Relaxed structures from a DFT study of atomic H adsorbed on Ir(111) precovered with 3.1 acac per nm²

They can include metastable forms and reference structures, such as a clean host or a free molecule. Learned potentials proposed many of the starting structures, and made any amorphous part.

A slab (C25H35Ir150O10), relaxed in rev-vdW-DF2 with the first 100 atoms held:
220
Lattice="13.643 0 0 -6.8215 11.8152 0 0 0 30" pbc="T T F"
Ir 1.364 0.788 6
Ir 4.093 0.788 6
Ir 6.821 0.788 6
Ir 9.55 0.788 6
Ir 12.279 0.788 6
Ir 0 3.151 6
Ir 2.729 3.151 6
Ir 5.457 3.151 6
Ir 8.186 3.151 6
Ir 10.914 3.151 6
Ir -1.364 5.514 6
Ir 1.364 5.514 6
Ir 4.093 5.514 6
Ir 6.822 5.514 6
Ir 9.55 5.514 6
Ir -2.729 7.877 6
Ir 0 7.877 6
Ir 2.729 7.877 6
Ir 5.457 7.877 6
Ir 8.186 7.877 6
Ir -4.093 10.24 6
Ir -1.364 10.24 6
Ir 1.364 10.24 6
Ir 4.093 10.24 6
Ir 6.822 10.24 6
Ir 0 0 8.228
Ir 2.729 0 8.228
Ir 5.457 0 8.228
Ir 8.186 0 8.228
Ir 10.914 0 8.228
Ir -1.364 2.363 8.228
Ir 1.364 2.363 8.228
Ir 4.093 2.363 8.228
Ir 6.822 2.363 8.228
Ir 9.55 2.363 8.228
Ir -2.729 4.726 8.228
Ir 0 4.726 8.228
Ir 2.729 4.726 8.228
Ir 5.457 4.726 8.228
Ir 8.186 4.726 8.228
Ir -4.093 7.089 8.228
Ir -1.364 7.089 8.228
Ir 1.364 7.089 8.228
Ir 4.093 7.089 8.228
Ir 6.821 7.089 8.228
Ir -5.457 9.452 8.228
Ir -2.729 9.452 8.228
Ir 0 9.452 8.228
Ir 2.729 9.452 8.228
Ir 5.457 9.452 8.228
Ir 0 1.575 10.456
Ir 2.729 1.575 10.456
Ir 5.457 1.575 10.456
Ir 8.186 1.575 10.456
Ir 10.914 1.575 10.456
Ir -1.364 3.938 10.456
Ir 1.364 3.938 10.456
Ir 4.093 3.938 10.456
Ir 6.822 3.938 10.456
Ir 9.55 3.938 10.456
Ir -2.729 6.301 10.456
Ir 0 6.301 10.456
Ir 2.729 6.301 10.456
Ir 5.457 6.301 10.456
Ir 8.186 6.301 10.456
Ir -4.093 8.665 10.456
Ir -1.364 8.665 10.456
Ir 1.364 8.665 10.456
Ir 4.093 8.665 10.456
Ir 6.821 8.665 10.456
Ir -5.457 11.027 10.456
Ir -2.729 11.027 10.456
Ir 0 11.027 10.456
Ir 2.729 11.027 10.456
Ir 5.457 11.027 10.456
Ir 1.364 0.788 12.684
Ir 4.093 0.788 12.684
Ir 6.821 0.788 12.684
Ir 9.55 0.788 12.684
Ir 12.279 0.788 12.684
Ir 0 3.151 12.684
Ir 2.729 3.151 12.684
Ir 5.457 3.151 12.684
Ir 8.186 3.151 12.684
Ir 10.914 3.151 12.684
Ir -1.364 5.514 12.684
Ir 1.364 5.514 12.684
Ir 4.093 5.514 12.684
Ir 6.822 5.514 12.684
Ir 9.55 5.514 12.684
Ir -2.729 7.877 12.684
Ir 0 7.877 12.684
Ir 2.729 7.877 12.684
Ir 5.457 7.877 12.684
Ir 8.186 7.877 12.684
Ir -4.093 10.24 12.684
Ir -1.364 10.24 12.684
Ir 1.364 10.24 12.684
Ir 4.093 10.24 12.684
Ir 6.822 10.24 12.684
Ir 2.724 0.026 14.938
Ir 1.339 2.346 14.933
Ir 4.076 2.381 14.933
Ir 6.814 2.357 14.899
Ir 9.533 2.354 14.892
Ir 12.277 2.361 14.89
Ir -2.726 4.746 14.88
Ir 0.002 4.749 14.891
Ir 2.723 4.724 14.899
Ir 5.455 4.717 14.894
Ir 8.177 4.715 14.889
Ir -4.087 7.099 14.893
Ir -1.36 7.105 14.899
Ir 4.079 7.077 14.903
Ir 6.826 7.1 14.894
Ir -5.46 9.457 14.897
Ir -2.749 9.458 14.938
Ir 5.452 9.45 14.901
Ir -1.392 11.804 14.946
Ir 4.085 11.809 14.904
Ir 6.796 11.809 14.931
Ir 8.184 0.002 14.953
Ir 1.362 7.094 14.951
Ir 2.705 9.449 14.958
Ir 0.004 9.487 14.955
Ir -1.371 3.938 17.023
Ir 9.592 3.973 17.044
Ir -0.037 1.566 17.13
Ir 2.716 1.607 17.129
Ir 5.445 1.583 17.088
Ir 8.247 1.608 17.086
Ir 10.914 1.605 17.085
Ir 1.341 3.931 17.089
Ir 4.169 3.978 17.08
Ir 0.013 6.25 17.088
Ir 8.201 6.249 17.053
Ir 5.516 6.308 17.06
Ir -4.095 8.579 17.084
Ir 4.117 8.598 17.074
Ir -1.368 8.675 17.093
Ir 5.46 10.941 17.081
Ir -5.469 11.027 17.087
Ir -2.769 11.016 17.14
Ir 6.853 3.908 17.198
Ir -2.683 6.3 17.203
Ir 2.757 6.255 17.221
Ir 6.859 8.649 17.205
Ir 1.376 8.66 17.174
Ir 2.787 11.039 17.226
Ir 0.011 11.067 17.154
C 10.883 1.197 19.134
C 5.788 1.866 19.128
O 8.14 2.129 19.057
C 6.974 2.875 19.13
C 1.714 4.162 19.129
O 4.071 4.455 19.056
C 2.893 5.182 19.143
O -0.499 6.064 19.061
C -1.722 6.711 19.134
C -1.438 8.243 19.135
O -4.584 8.411 19.057
C 7.832 9.056 19.132
C -5.531 10.591 19.128
O 5.03 10.831 19.061
C 3.815 11.476 19.154
O -0.368 1.619 19.268
O 2.57 1.885 19.252
O 0.967 8.625 19.276
O -3.129 10.993 19.268
O -0.193 11.394 19.276
H 10.035 1.705 19.617
H 4.919 2.32 19.627
H 0.835 4.595 19.632
H -2.264 8.771 19.634
H -6.358 11.118 19.63
C 6.183 0.612 19.828
C 12.14 1.579 19.808
C 2.136 2.917 19.819
C -0.151 8.521 19.831
C -4.245 10.863 19.824
H 7.89 4.553 20.121
H -2.748 5.093 20.115
H 3.757 6.885 20.144
H 6.828 7.431 20.125
H 2.815 9.879 20.202
C 7.019 3.894 20.255
H 6.102 4.498 20.262
C -2.586 6.172 20.261
C 2.931 6.174 20.291
H -3.558 6.683 20.277
H 1.989 6.731 20.35
C 6.971 8.513 20.26
H 5.994 9.015 20.27
C 2.997 10.956 20.321
H 2.033 11.477 20.38
H 7.122 3.38 21.232
H 3.098 5.642 21.247
H -2.079 6.323 21.235
H 7.471 8.676 21.235
C 6.135 0.603 21.33
C 12.064 1.97 21.256
C 2.155 2.907 21.322
H 11.579 2.96 21.317
C -0.151 8.59 21.332
C -4.248 10.88 21.328
H 3.556 11.114 21.265
H 3.116 3.349 21.642
H 7.037 1.126 21.696
H 5.264 1.163 21.699
H 2.098 1.883 21.711
H -0.582 2.031 21.708
H 1.353 3.529 21.738
H -0.122 7.554 21.716
H -1.076 9.05 21.707
H 0.734 9.124 21.701
H -4.218 9.83 21.671
H -5.175 11.322 21.717
H -3.368 11.402 21.722
H -0.681 11.396 21.724
H 11.427 1.268 21.815
